Relaxed point defects in GeSi4H2 (Cmcm)

Each is one defect in a periodic cell, named by the atoms that it adds and removes. Nearby atoms may have rearranged, and its site needn't be the most stable one. Unless it was free, the lattice is the bulk crystal's, which may come from another functional.

One interstitial Ge atom (Ge9H16Si32, charge -3, atomic moments summing to 0.3 μB), loosely relaxed in r2SCAN+rVV10:
57
Lattice="0 -5.4372 -7.765 0 5.4372 -7.765 11.7683 -2.7186 0" pbc="T T T"
Si 7.91 -2.135 -14.553
H 6.582 -1.451 -14.623
H 5.172 -1.661 -12.704
Si 8.028 -3.504 -12.633
Si 2.057 -2.046 -12.602
Si 4.005 -0.734 -12.618
Ge 0.126 -0.64 -12.546
Si 8.68 -0.177 -10.768
H 6.29 -1.965 -10.656
Si 4.078 0.568 -10.658
Si 2.197 1.952 -10.673
H 5.176 -3.943 -10.612
Si 2.085 -3.366 -10.644
Si 7.75 -2.302 -10.642
Ge 0.029 0.875 -10.58
H 5.352 1.352 -10.606
Si 9.854 0.581 -8.837
H 6.815 1.18 -8.825
Si 2.094 3.296 -8.76
Ge 0.093 4.607 -8.797
Si 9.923 -4.806 -8.656
Si 2.091 -2.109 -8.663
Ge 0.15 -0.752 -8.709
Si 3.965 -0.706 -8.678
Si 8.037 2.048 -8.75
Si 8.029 -3.436 -8.62
H 5.167 -1.588 -8.58
H 6.862 -4.36 -8.435
H 6.959 -0.801 -7.265
Si 7.985 -1.827 -6.888
Ge 0.005 -4.771 -6.845
Si 3.924 -4.826 -6.77
H 5.108 -3.91 -6.824
Si 2.037 -3.449 -6.758
Si 9.965 -0.614 -6.819
Si 3.942 0.685 -6.784
H 5.152 1.568 -6.796
Si 2.046 2.04 -6.767
Si 9.737 -6.114 -6.727
Ge 0.093 0.642 -6.744
Si 7.974 -5.083 -5.129
H 6.92 0.918 -4.95
H 6.012 -3.018 -4.853
Si 7.499 -2.865 -4.872
Si 2.141 -2.098 -4.819
H 5.226 -1.392 -4.846
Ge 0.1 -0.791 -4.777
Si 3.953 -0.622 -4.846
Si 9.984 0.652 -4.846
Ge 10.556 -5.568 -4.496
Si 9.955 -0.624 -2.873
Ge 0.129 0.705 -2.897
Si 3.938 0.65 -2.88
Si 8.002 -1.884 -2.811
H 6.959 -0.843 -2.507
H 5.169 -1.531 -0.973
Si 3.927 -0.697 -0.955

One interstitial Si atom (Ge8H16Si33, charge +2), loosely relaxed in r2SCAN+rVV10:
57
Lattice="0 -5.4372 -7.765 0 5.4372 -7.765 11.7683 -2.7186 0" pbc="T T T"
Si 7.841 -2.06 -14.534
H 6.688 -1.11 -14.53
Ge 11.762 -3.515 -12.609
Si 7.841 -3.383 -12.603
Si 2.028 -2.05 -12.602
H 5.099 -1.583 -12.601
Si 3.921 -0.664 -12.604
Si 11.757 -0.683 -12.593
Si 2.011 -3.371 -10.657
Si 7.844 -2.055 -10.675
H 6.697 -1.096 -10.683
Si 3.921 0.666 -10.675
H 5.072 1.622 -10.687
H 5.098 -3.832 -10.647
Si 9.731 -0.662 -10.622
Ge 0 0.67 -10.554
Si 2.032 2.063 -10.625
H 5.09 -1.566 -8.75
Ge 11.762 1.921 -8.818
Si 9.733 -4.76 -8.733
H 6.669 -4.284 -8.749
Si 7.843 -3.36 -8.72
Si 2.025 -2.033 -8.73
Si 3.919 -0.64 -8.72
Si 9.734 0.675 -8.706
H 6.675 1.14 -8.703
Si 7.846 2.069 -8.722
Si 2.026 3.401 -8.708
Ge 11.762 -3.515 -8.624
Ge 11.766 -7.481 -6.891
Si 9.729 -6.1 -6.809
Si 3.919 -4.771 -6.765
H 5.073 -3.818 -6.76
Si 2.03 -3.373 -6.807
Si 7.837 -2.031 -6.788
H 6.668 -1.1 -6.787
Si 9.753 -0.661 -6.777
Si 3.922 0.685 -6.785
Ge 0.002 0.776 -6.799
H 5.094 1.613 -6.775
Si 2.012 2.064 -6.778
Si 9.711 -4.715 -4.836
H 6.657 -4.327 -4.829
Si 7.779 -3.336 -4.836
Ge 11.76 -3.332 -4.838
Si 2.042 -1.99 -4.836
H 5.101 -1.603 -4.827
Si 3.973 -0.62 -4.834
Si 9.73 0.665 -4.835
H 6.66 1.137 -4.835
Si 7.839 -2.032 -2.884
H 6.665 -1.107 -2.874
Si 9.752 -0.659 -2.893
Si 3.919 0.685 -2.884
Ge 0.001 0.781 -2.882
Si 3.917 -0.644 -0.953
H 5.095 -1.561 -0.93

One interstitial Si atom (Ge8H16Si33, charge -2), loosely relaxed in r2SCAN+rVV10:
57
Lattice="0 -5.4372 -7.765 0 5.4372 -7.765 11.7683 -2.7186 0" pbc="T T T"
Si 7.952 -2 -14.616
H 6.774 -1.08 -14.516
H 5.022 -1.665 -12.972
Si 7.895 -3.438 -12.756
Si 1.968 -2.006 -12.655
Si 3.931 -0.677 -12.687
Ge 11.742 -3.409 -12.619
Si 7.781 -2.223 -10.796
H 5.038 -3.913 -10.73
Si 1.95 -3.368 -10.724
Ge 11.715 -1.886 -10.726
Si 9.589 -0.735 -10.724
Si 4.512 0.453 -10.699
Si 2.099 1.821 -10.723
H 4.85 1.917 -10.734
Si 6.852 -0.149 -10.416
H 6.94 -0.567 -8.961
Si 1.951 3.296 -8.876
Si 9.771 -4.8 -8.788
Si 7.857 -3.457 -8.815
Ge 11.717 -3.412 -8.841
Si 1.928 -2.018 -8.791
Si 9.665 0.651 -8.823
Ge 11.727 1.923 -8.785
Si 7.823 2.13 -8.811
H 6.677 -4.376 -8.705
Si 3.87 -0.696 -8.743
H 6.449 1.597 -8.551
H 4.918 -1.724 -8.442
Si 3.82 -4.772 -6.855
H 5.037 -3.904 -6.937
Si 7.893 -2.093 -6.884
Si 9.768 -0.679 -6.882
Si 9.836 -6.088 -6.827
Ge 0.01 -4.748 -6.85
Si 1.954 -3.355 -6.837
Ge 11.742 -2.023 -6.847
H 6.695 -1.2 -6.845
Si 3.788 0.659 -6.821
H 5.001 1.532 -6.774
Si 1.933 2.085 -6.846
H 6.582 -4.201 -5.068
H 6.709 1.091 -5.118
Si 9.733 -4.811 -4.87
Ge 11.743 -3.495 -4.893
Si 7.85 -3.416 -4.929
H 5.031 -1.525 -4.91
Si 3.792 -0.687 -4.892
Si 9.793 0.64 -4.944
Si 1.947 -2.144 -4.807
Si 7.874 -2.051 -3.011
Ge 11.752 -2.028 -2.956
H 6.706 -1.115 -3.041
Si 9.773 -0.674 -2.986
Si 3.823 0.646 -2.955
H 5.045 -1.525 -1.016
Si 3.802 -0.69 -1.017

One interstitial Si atom (Ge8H16Si33, charge +1, atomic moments summing to 0.3 μB), loosely relaxed in r2SCAN+rVV10:
57
Lattice="0 -5.4372 -7.765 0 5.4372 -7.765 11.7683 -2.7186 0" pbc="T T T"
Si 7.863 -2.059 -14.532
H 6.695 -1.125 -14.537
Ge 11.754 -3.49 -12.602
Si 7.854 -3.386 -12.604
Si 2.028 -2.036 -12.602
H 5.087 -1.588 -12.605
Si 11.421 -0.937 -12.602
Si 3.928 -0.644 -12.603
H 5.081 -3.836 -10.663
Si 2.009 -3.365 -10.66
Si 7.861 -2.061 -10.675
H 6.694 -1.125 -10.67
Si 9.738 -0.664 -10.656
Si 3.957 0.677 -10.662
H 5.131 1.603 -10.678
Si 2.072 2.061 -10.62
Ge 0.074 0.695 -10.483
Ge 0.001 4.637 -8.851
Si 9.743 -4.769 -8.725
H 6.679 -4.264 -8.738
Si 7.866 -3.355 -8.717
Si 2.045 -2.033 -8.728
H 5.091 -1.557 -8.72
Si 3.922 -0.627 -8.714
Si 9.743 0.662 -8.715
H 6.683 1.17 -8.696
Si 7.869 2.079 -8.721
Si 2.05 3.402 -8.708
Ge 0 -0.802 -8.597
Ge 0.069 -4.746 -6.962
Si 9.74 -6.099 -6.78
Si 3.951 -4.753 -6.774
H 5.124 -3.825 -6.754
Si 2.061 -3.372 -6.811
Si 7.842 -2.004 -6.797
H 6.669 -1.08 -6.821
Si 9.766 -0.657 -6.783
Si 3.905 0.677 -6.762
Ge 0.005 0.775 -6.771
H 5.082 1.6 -6.77
Si 2.01 2.069 -6.775
Si 9.68 -4.662 -4.839
H 6.634 -4.258 -4.837
Ge 11.748 -3.369 -4.843
Si 7.772 -3.287 -4.836
Si 1.945 -2.067 -4.832
H 5.083 -1.563 -4.833
Si 3.885 -0.665 -4.834
Si 9.744 0.66 -4.836
H 6.672 1.136 -4.841
Si 7.843 -2.007 -2.874
Si 9.765 -0.656 -2.888
Si 3.903 0.679 -2.906
Ge 0.005 0.776 -2.918
H 6.668 -1.085 -2.847
Si 3.922 -0.624 -0.955
H 5.096 -1.548 -0.945

One interstitial Si atom (Ge8H16Si33, charge -1, atomic moments summing to 0.3 μB), loosely relaxed in r2SCAN+rVV10:
57
Lattice="0 -5.4372 -7.765 0 5.4372 -7.765 11.7683 -2.7186 0" pbc="T T T"
Si 7.946 -1.98 -14.602
H 6.764 -1.063 -14.534
Si 7.896 -3.431 -12.753
H 5.057 -1.601 -12.813
Ge 11.749 -3.444 -12.651
Si 1.982 -2.028 -12.664
Si 3.909 -0.653 -12.678
Si 7.85 -2.22 -10.782
H 5.061 -3.923 -10.727
Si 1.97 -3.378 -10.728
Ge 11.742 -1.966 -10.731
Si 9.683 -0.746 -10.728
Si 4.136 0.628 -10.707
Si 2.033 1.913 -10.721
H 4.878 1.932 -10.742
Si 6.673 -0.283 -10.406
H 6.947 -0.584 -8.948
Si 9.781 -4.816 -8.786
Si 7.88 -3.468 -8.81
Ge 11.731 -3.442 -8.815
Si 1.945 -2.037 -8.79
Si 9.665 0.651 -8.819
Ge 11.709 1.942 -8.801
Si 7.833 2.16 -8.78
Si 1.942 3.329 -8.832
H 6.7 -4.389 -8.745
Si 3.854 -0.669 -8.746
H 4.946 -1.676 -8.584
H 6.492 1.552 -8.552
Ge 0.013 -4.755 -6.854
Si 3.851 -4.777 -6.862
H 5.059 -3.897 -6.923
Si 7.875 -2.092 -6.891
Ge 11.739 -2.021 -6.852
Si 9.753 -0.687 -6.886
Si 9.844 -6.09 -6.819
Si 1.969 -3.379 -6.848
H 6.664 -1.217 -6.848
Si 3.82 0.662 -6.813
H 5.016 1.559 -6.774
Si 1.942 2.062 -6.843
H 6.701 1.109 -5.087
H 6.631 -4.253 -5.043
Si 9.757 -4.799 -4.87
Ge 11.751 -3.475 -4.898
Si 7.863 -3.409 -4.944
Si 1.958 -2.115 -4.857
H 5.047 -1.549 -4.916
Si 3.825 -0.688 -4.893
Si 9.783 0.632 -4.947
Si 7.861 -2.057 -3.012
Ge 11.758 -2.015 -2.966
H 6.686 -1.13 -3.046
Si 9.77 -0.681 -2.989
Si 3.845 0.637 -2.955
H 5.034 -1.572 -1.013
Si 3.824 -0.693 -1.019

One interstitial H atom (Ge8H17Si32, charge -1), loosely relaxed in r2SCAN+rVV10:
57
Lattice="0 -5.4372 -7.765 0 5.4372 -7.765 11.7683 -2.7186 0" pbc="T T T"
Si 7.922 -2 -14.511
H 6.755 -1.068 -14.41
H 5.081 -1.553 -12.665
Si 7.942 -3.429 -12.639
Si 1.998 -2.03 -12.618
Si 3.895 -0.646 -12.625
Ge 0.038 -0.664 -12.545
H 5.128 -3.898 -10.677
Si 2.028 -3.366 -10.677
Si 7.779 -2.18 -10.68
Ge 11.573 -1.82 -10.679
H 6.417 -1.565 -10.68
Si 9.234 -0.346 -10.675
H 7.947 0.571 -10.677
Si 3.905 0.673 -10.677
H 5.108 1.565 -10.682
Si 1.964 1.998 -10.677
Ge 0.039 -0.667 -8.815
Si 2.025 3.364 -8.758
Si 9.857 -4.771 -8.735
Si 7.942 -3.426 -8.715
Si 2.002 -2.029 -8.739
H 5.087 -1.549 -8.691
Si 3.899 -0.645 -8.729
Si 9.788 0.725 -8.672
H 6.707 1.238 -8.661
Si 7.906 2.133 -8.688
Ge 0.043 4.707 -8.733
H 6.765 -4.353 -8.647
H 6.752 -1.077 -6.934
Si 9.842 -6.092 -6.798
Si 3.894 -4.757 -6.801
Ge 0.044 -4.725 -6.779
H 5.092 -3.86 -6.81
Si 2.009 -3.366 -6.798
Si 7.921 -2.006 -6.837
Si 9.84 -0.659 -6.79
Ge 0.043 0.708 -6.815
Si 3.895 0.68 -6.787
H 5.092 1.579 -6.781
Si 2.008 2.069 -6.791
Si 9.792 -4.714 -4.914
H 6.709 -4.208 -4.925
Si 7.906 -3.31 -4.895
H 5.123 -1.531 -4.874
Ge 0.044 -0.726 -4.855
Si 3.905 -0.661 -4.855
Si 9.859 0.667 -4.857
H 6.764 1.083 -4.947
Si 2.023 -2.072 -4.831
Si 7.928 -2.037 -2.911
H 6.756 -1.104 -2.914
Si 9.828 -0.655 -2.912
Ge 0.047 0.725 -2.911
Si 3.914 0.661 -2.912
Si 3.906 -0.661 -0.968
H 5.126 -1.528 -0.948

Ge in place of one H atom (Ge9H15Si32, charge +1), loosely relaxed in r2SCAN+rVV10:
56
Lattice="0 -5.4372 -7.765 0 5.4372 -7.765 11.7683 -2.7186 0" pbc="T T T"
Si 7.832 -2.109 -14.563
Ge 11.717 -2.037 -14.566
H 6.632 -1.216 -14.563
H 5.087 -1.589 -12.689
Si 7.861 -3.431 -12.62
Si 1.987 -2.092 -12.62
Ge 0.005 -0.741 -12.604
Si 3.875 -0.718 -12.619
H 5.108 -3.959 -10.709
Si 1.988 -3.432 -10.693
Si 7.839 -2.061 -10.703
Ge 11.751 -2.012 -10.675
H 6.644 -1.161 -10.696
Si 9.752 -0.677 -10.678
Si 3.892 0.599 -10.68
H 5.102 1.482 -10.652
Si 1.987 2.006 -10.666
Si 9.795 0.668 -8.753
H 6.682 1.086 -8.762
Ge 0.003 4.691 -8.756
Si 9.713 -4.802 -8.719
Ge 11.718 -3.479 -8.744
Si 7.906 -3.268 -8.686
Si 1.922 -2.109 -8.742
H 4.97 -1.745 -8.651
Si 3.821 -0.734 -8.736
Si 7.86 2.006 -8.742
Si 1.989 3.345 -8.74
H 6.585 -4.048 -8.451
Si 9.719 -6.147 -6.797
Si 3.801 -4.843 -6.794
Si 1.921 -3.421 -6.792
Ge 5.496 -3.074 -6.792
Si 8.049 -1.859 -6.799
H 7.032 -0.758 -6.802
Si 9.972 -0.615 -6.798
Si 3.922 0.595 -6.795
Ge 0.094 0.679 -6.8
H 5.178 1.409 -6.796
Si 2.059 2.019 -6.796
H 6.577 -4.042 -5.146
Si 9.711 -4.802 -4.875
Si 7.905 -3.266 -4.911
H 4.968 -1.754 -4.943
Si 3.821 -0.736 -4.856
Ge 11.714 -3.474 -4.849
Si 1.919 -2.103 -4.849
Si 9.797 0.668 -4.843
H 6.683 1.085 -4.834
Si 7.838 -2.059 -2.894
Ge 11.749 -2.011 -2.915
H 6.644 -1.158 -2.904
Si 9.751 -0.676 -2.914
Si 3.896 0.598 -2.91
Si 3.877 -0.718 -0.97
H 5.093 -1.583 -0.896

Ge in place of one H atom (Ge9H15Si32, charge -1), loosely relaxed in r2SCAN+rVV10:
56
Lattice="0 -5.4372 -7.765 0 5.4372 -7.765 11.7683 -2.7186 0" pbc="T T T"
Si 7.845 -2.109 -14.563
H 6.581 -1.313 -14.56
Ge 11.761 -3.467 -12.636
Si 7.924 -3.437 -12.623
Si 2.015 -2.059 -12.637
H 5.096 -1.513 -12.639
Si 3.885 -0.632 -12.645
H 5.09 -3.955 -10.776
H 6.709 -1.186 -10.758
Si 2.011 -3.42 -10.711
Si 7.915 -2.071 -10.71
Si 9.795 -0.677 -10.699
Si 3.865 0.614 -10.667
Ge 0.013 0.698 -10.682
Si 1.996 2.034 -10.67
H 5.065 1.516 -10.649
H 5.152 -1.606 -9.011
H 6.685 -4.248 -8.77
H 6.706 1.127 -8.787
Si 9.77 -4.757 -8.733
Si 7.879 -3.337 -8.738
Si 1.987 -2.126 -8.745
Ge 0.028 -0.758 -8.74
Si 3.905 -0.778 -8.717
Si 9.805 0.597 -8.721
Si 7.92 2.004 -8.74
Ge 11.758 1.966 -8.737
Si 2.013 3.386 -8.742
Ge 11.676 -7.443 -6.807
Si 9.697 -6.103 -6.8
Si 3.869 -4.722 -6.798
Si 1.918 -3.455 -6.809
Ge 5.062 -2.545 -6.803
Si 7.757 -2.013 -6.79
Si 9.852 -0.785 -6.801
H 7.089 -0.661 -6.764
Si 3.957 0.591 -6.809
Ge 0.112 0.701 -6.803
H 5.211 1.412 -6.791
Si 2.092 2.043 -6.81
Si 9.761 -4.76 -4.867
Si 1.961 -2.123 -4.878
Ge 0.012 -0.754 -4.869
Si 3.884 -0.794 -4.915
Si 9.811 0.596 -4.881
H 6.676 -4.242 -4.789
Si 7.873 -3.341 -4.85
H 6.712 1.123 -4.808
H 5.118 -1.685 -4.687
Si 3.887 0.588 -2.956
Si 7.919 -2.065 -2.885
Si 9.798 -0.673 -2.901
Ge 0.012 0.698 -2.922
H 6.717 -1.175 -2.833
Si 3.89 -0.632 -0.957
H 5.093 -1.52 -0.927

Ge in place of one H atom (Ge9H15Si32, charge -3), loosely relaxed in r2SCAN+rVV10:
56
Lattice="0 -5.4372 -7.765 0 5.4372 -7.765 11.7683 -2.7186 0" pbc="T T T"
Si 7.884 -2.09 -14.553
H 6.619 -1.289 -14.555
Ge 11.731 -3.476 -12.667
Si 7.923 -3.438 -12.624
Si 1.965 -2.095 -12.586
Si 3.808 -0.665 -12.56
H 5.018 -1.541 -12.43
H 4.949 1.654 -10.788
Si 7.915 -2.11 -10.693
Ge 11.744 -2.066 -10.682
H 6.695 -1.251 -10.742
Si 9.774 -0.696 -10.678
Si 3.759 0.749 -10.684
Si 1.883 2.074 -10.689
H 5.064 -3.94 -10.629
Si 1.999 -3.411 -10.646
H 5.356 -1.033 -9.151
H 6.799 -4.457 -8.964
Si 7.868 -3.426 -8.754
Si 3.969 -0.605 -8.774
H 6.677 1.192 -8.763
Si 9.822 -4.747 -8.723
Si 2.196 -2.116 -8.716
Ge 0.116 -0.809 -8.732
Si 9.77 0.555 -8.678
Si 7.928 2.013 -8.721
Ge 11.715 1.956 -8.682
Si 1.934 3.337 -8.727
Ge 4.937 -2.838 -7.3
Si 9.741 -6.091 -6.787
Si 3.946 -4.885 -6.785
Ge 0.005 -4.654 -6.797
Si 2.13 -3.429 -6.785
Si 7.429 -2.181 -6.788
Si 9.688 -0.892 -6.789
Si 3.9 0.618 -6.785
Ge 0.024 0.69 -6.819
Si 2.01 2.024 -6.777
H 5.096 1.525 -6.732
H 6.928 -0.767 -6.602
Si 1.99 -2.1 -4.87
Ge 0.019 -0.744 -4.868
Si 9.779 0.561 -4.907
Si 9.764 -4.755 -4.846
Si 7.833 -3.387 -4.807
H 5.123 -1.574 -4.776
Si 3.892 -0.727 -4.848
H 6.683 1.161 -4.842
H 6.715 -4.36 -4.587
Si 7.943 -2.067 -2.871
Si 9.811 -0.664 -2.889
Si 3.857 0.611 -2.872
Ge 0.01 0.676 -2.889
H 6.722 -1.208 -2.796
H 4.998 -1.667 -1.038
Si 3.825 -0.734 -0.943

Ge in place of one H atom (Ge9H15Si32, charge -2, atomic moments summing to 0.4 μB), loosely relaxed in r2SCAN+rVV10:
56
Lattice="0 -5.4372 -7.765 0 5.4372 -7.765 11.7683 -2.7186 0" pbc="T T T"
Si 7.855 -2.104 -14.56
H 6.581 -1.321 -14.559
Ge 11.729 -3.485 -12.65
Si 7.911 -3.44 -12.626
Si 1.968 -2.091 -12.612
Si 3.833 -0.675 -12.596
H 5.028 -1.576 -12.521
H 6.696 -1.214 -10.774
Si 1.968 -3.404 -10.663
Si 7.911 -2.084 -10.711
Ge 11.753 -2.043 -10.69
Si 9.781 -0.682 -10.692
Si 3.803 0.661 -10.665
H 5.002 1.562 -10.714
Si 1.939 2.043 -10.691
H 5.046 -3.904 -10.64
H 5.29 -1.304 -9.105
H 6.72 -4.342 -8.882
Si 7.862 -3.378 -8.758
H 6.679 1.153 -8.779
Si 9.784 -4.757 -8.736
Si 2.052 -2.106 -8.717
Ge 0.047 -0.77 -8.738
Si 3.955 -0.728 -8.732
Si 9.775 0.574 -8.698
Si 7.912 2.002 -8.732
Ge 11.727 1.952 -8.704
Si 1.958 3.344 -8.739
Ge 5.006 -2.756 -6.903
Ge 11.706 -7.411 -6.796
Si 9.704 -6.093 -6.796
Si 3.899 -4.84 -6.793
Si 2.016 -3.457 -6.792
Si 7.589 -2.102 -6.796
Si 9.749 -0.841 -6.797
H 6.975 -0.722 -6.761
Si 3.94 0.594 -6.789
Ge 0.052 0.699 -6.808
H 5.147 1.485 -6.777
Si 2.049 2.011 -6.792
Si 9.767 -4.755 -4.858
Si 2.017 -2.103 -4.873
Ge 0.031 -0.756 -4.868
Si 9.777 0.573 -4.896
Si 7.848 -3.37 -4.831
Si 3.921 -0.725 -4.84
H 6.679 1.149 -4.83
H 6.698 -4.32 -4.7
H 5.189 -1.498 -4.616
Si 7.921 -2.073 -2.879
Ge 11.767 -2.041 -2.898
Si 9.795 -0.678 -2.898
Si 3.84 0.641 -2.897
H 6.714 -1.195 -2.812
H 5.018 -1.621 -1.033
Si 3.837 -0.701 -0.969

Si in place of one H atom (Ge8H15Si33, charge -1, atomic moments summing to 0.6 μB), loosely relaxed in r2SCAN+rVV10:
56
Lattice="0 -5.4372 -7.765 0 5.4372 -7.765 11.7683 -2.7186 0" pbc="T T T"
Si 7.877 -2.08 -14.558
H 6.639 -1.239 -14.573
Ge 11.763 -3.473 -12.649
Si 7.905 -3.412 -12.622
Si 1.99 -2.093 -12.618
Si 3.863 -0.699 -12.596
H 5.06 -1.595 -12.518
Si 1.974 -3.394 -10.663
Si 7.9 -2.061 -10.699
Ge 11.767 -2.026 -10.698
H 6.7 -1.172 -10.75
Si 9.788 -0.673 -10.681
Si 3.835 0.677 -10.693
H 5.025 1.588 -10.738
Si 1.959 2.044 -10.693
H 5.051 -3.863 -10.632
H 5.209 -1.444 -9.077
H 6.716 -4.311 -8.789
Si 3.946 -0.702 -8.77
H 6.698 1.153 -8.754
Si 9.787 -4.759 -8.732
Si 7.872 -3.361 -8.742
Si 2.038 -2.087 -8.726
Ge 0.037 -0.747 -8.736
Si 9.794 0.62 -8.712
Si 7.914 2.023 -8.728
Ge 11.765 1.966 -8.708
Si 1.983 3.346 -8.748
Ge 11.75 -7.41 -6.797
Si 9.748 -6.096 -6.793
Si 3.904 -4.891 -6.8
Si 2.046 -3.439 -6.797
Si 4.897 -2.836 -6.84
Si 7.789 -2.037 -6.788
H 6.887 -0.84 -6.772
Si 9.808 -0.747 -6.791
Si 3.959 0.594 -6.798
Ge 0.055 0.698 -6.795
H 5.142 1.513 -6.802
Si 2.051 2.012 -6.801
Si 9.783 -4.758 -4.856
Si 2.035 -2.087 -4.868
Ge 0.035 -0.747 -4.851
Si 9.788 0.623 -4.871
H 6.709 -4.298 -4.773
Si 7.872 -3.357 -4.835
Si 3.943 -0.7 -4.826
H 6.691 1.148 -4.835
H 5.202 -1.469 -4.577
Si 7.911 -2.056 -2.879
Si 9.8 -0.673 -2.905
Ge 0.011 0.694 -2.888
Si 3.853 0.669 -2.897
H 6.713 -1.168 -2.819
H 5.055 -1.621 -1.066
Si 3.866 -0.714 -0.993

Si in place of one H atom (Ge8H15Si33, charge -3), loosely relaxed in r2SCAN+rVV10:
56
Lattice="0 -5.4372 -7.765 0 5.4372 -7.765 11.7683 -2.7186 0" pbc="T T T"
Si 7.89 -2.1 -14.559
H 6.624 -1.301 -14.554
Ge 11.76 -3.457 -12.652
Si 7.971 -3.446 -12.624
Si 2.01 -2.074 -12.607
Si 3.837 -0.606 -12.555
H 5.047 -1.489 -12.476
H 6.709 -1.245 -10.802
Si 1.992 -3.385 -10.651
Si 7.938 -2.088 -10.704
Ge 11.736 -2.03 -10.686
Si 9.779 -0.64 -10.681
H 4.96 1.608 -10.664
Si 1.913 2.058 -10.656
H 5.048 -3.897 -10.632
Si 3.774 0.687 -10.587
H 5.426 -1.062 -9.235
H 6.786 -4.458 -9.093
Si 7.825 -3.423 -8.765
H 6.715 1.187 -8.785
Si 9.79 -4.72 -8.722
Si 2.074 -2.083 -8.717
Si 4.042 -0.812 -8.694
Ge 0.063 -0.742 -8.714
Si 7.962 2.014 -8.742
Ge 11.729 1.969 -8.718
Si 1.955 3.343 -8.709
Si 9.807 0.553 -8.64
Si 4.753 -2.779 -7.135
Ge 11.748 -7.388 -6.808
Si 9.735 -6.084 -6.796
Si 3.885 -4.836 -6.812
Si 2.052 -3.409 -6.771
Si 7.025 -2.372 -6.811
H 6.957 -0.875 -6.759
Si 9.704 -0.934 -6.793
Si 3.964 0.57 -6.794
Ge 0.063 0.763 -6.811
Si 2.095 2.003 -6.777
H 5.184 1.442 -6.745
Si 9.832 0.561 -4.958
Si 9.76 -4.72 -4.873
Ge 0.025 -0.705 -4.877
Si 7.799 -3.388 -4.826
Si 1.979 -2.098 -4.836
Si 3.897 -0.742 -4.84
H 6.739 1.14 -4.828
H 5.147 -1.532 -4.627
H 6.745 -4.402 -4.478
Si 7.95 -2.047 -2.893
Si 9.812 -0.627 -2.913
Si 3.848 0.644 -2.883
Ge 0.01 0.712 -2.9
H 6.734 -1.185 -2.782
H 5.017 -1.634 -1.032
Si 3.835 -0.712 -0.961

Si in place of one H atom (Ge8H15Si33, charge -2, atomic moments summing to 0.3 μB), loosely relaxed in r2SCAN+rVV10:
56
Lattice="0 -5.4372 -7.765 0 5.4372 -7.765 11.7683 -2.7186 0" pbc="T T T"
H 6.616 -1.297 -14.551
Si 7.878 -2.1 -14.548
Ge 11.761 -3.471 -12.649
Si 7.936 -3.432 -12.613
Si 2.006 -2.085 -12.637
Si 3.872 -0.659 -12.592
H 5.056 -1.576 -12.525
H 6.725 -1.177 -10.838
H 5.103 -3.963 -10.695
Si 2.013 -3.406 -10.678
Si 7.92 -2.067 -10.707
Ge 11.766 -2.043 -10.683
Si 9.798 -0.68 -10.693
H 5.009 1.538 -10.717
Si 1.974 2.012 -10.682
Si 3.832 0.607 -10.612
H 5.542 -1.067 -9.106
H 6.699 1.156 -8.753
Si 9.708 -4.737 -8.743
Si 7.792 -3.315 -8.725
Si 2.09 -2.085 -8.732
Ge 0.028 -0.802 -8.749
Si 4.108 -0.849 -8.666
Si 9.791 0.584 -8.703
Si 7.927 2.012 -8.721
Ge 11.75 1.952 -8.717
Si 1.976 3.335 -8.741
H 6.263 -3.79 -8.597
Si 5.128 -2.869 -7.24
Ge 11.722 -7.412 -6.81
Si 9.72 -6.082 -6.799
Si 3.921 -4.81 -6.804
Si 2.011 -3.454 -6.816
Si 9.771 -0.815 -6.791
Si 3.953 0.572 -6.796
Ge 0.051 0.683 -6.826
Si 2.053 1.986 -6.807
Si 7.629 -2.038 -6.748
H 5.139 1.489 -6.731
H 6.969 -0.698 -6.549
Si 9.778 -4.748 -4.856
Si 2.006 -2.126 -4.872
Ge 0.042 -0.75 -4.872
Si 9.806 0.589 -4.888
Si 7.86 -3.367 -4.825
H 5.121 -1.627 -4.769
Si 3.909 -0.745 -4.846
H 6.708 1.149 -4.821
H 6.707 -4.314 -4.707
Si 7.929 -2.073 -2.875
Si 9.797 -0.668 -2.895
Si 3.879 0.611 -2.912
Ge 0.019 0.695 -2.9
H 6.717 -1.197 -2.812
H 5.025 -1.638 -1.009
Si 3.851 -0.706 -0.966

H in place of one Ge atom (Ge7H17Si32, charge +1), loosely relaxed in r2SCAN+rVV10:
56
Lattice="0 -5.4372 -7.765 0 5.4372 -7.765 11.7683 -2.7186 0" pbc="T T T"
Si 7.868 -2.134 -14.511
H 6.879 -1.007 -14.533
Ge 11.463 -3.222 -12.857
Si 1.803 -1.849 -12.735
Si 7.712 -3.453 -12.573
Si 3.79 -0.571 -12.623
H 4.889 -1.582 -12.483
Si 1.9 -3.227 -10.75
H 5.012 1.725 -10.774
Ge 11.721 -1.978 -10.686
Si 3.847 0.791 -10.692
Si 1.919 2.123 -10.68
H 4.998 -3.715 -10.629
Si 7.907 -2.231 -10.568
Si 9.737 -0.725 -10.615
H 6.685 -1.393 -10.364
Si 2.073 -1.962 -8.771
Si 3.914 -0.511 -8.753
H 6.549 1.146 -8.755
Ge 11.606 1.987 -8.755
H 6.82 -4.563 -8.734
Si 8.002 -3.647 -8.658
H 5.134 -1.37 -8.729
Ge 0.022 -0.785 -8.721
Si 9.636 0.635 -8.673
Si 7.755 2.03 -8.723
Si 1.906 3.486 -8.708
Si 9.938 -5.025 -8.629
H 1.046 -4.23 -6.867
Si 4.04 -4.742 -6.816
H 5.319 -3.974 -6.815
Si 2.21 -3.286 -6.833
Si 7.86 -2.256 -6.78
Ge 11.71 -1.968 -6.795
H 6.605 -1.446 -6.805
Si 9.665 -0.739 -6.764
Si 3.842 0.795 -6.797
H 4.996 1.75 -6.784
Si 1.904 2.127 -6.804
Si 10.009 -6.558 -6.665
Si 7.949 -3.586 -4.856
Si 2.045 -1.992 -4.854
Ge 0.009 -0.784 -4.871
Si 3.892 -0.532 -4.859
Si 9.631 0.651 -4.864
Si 9.872 -4.953 -4.845
H 6.775 -4.512 -4.793
H 5.119 -1.383 -4.845
H 6.495 1.118 -4.779
H 6.681 -1.317 -3.129
Si 7.895 -2.172 -2.955
Si 3.805 0.823 -2.951
Ge 11.751 -1.941 -2.92
Si 9.749 -0.709 -2.922
H 4.968 -1.498 -1.18
Si 3.811 -0.558 -1.028
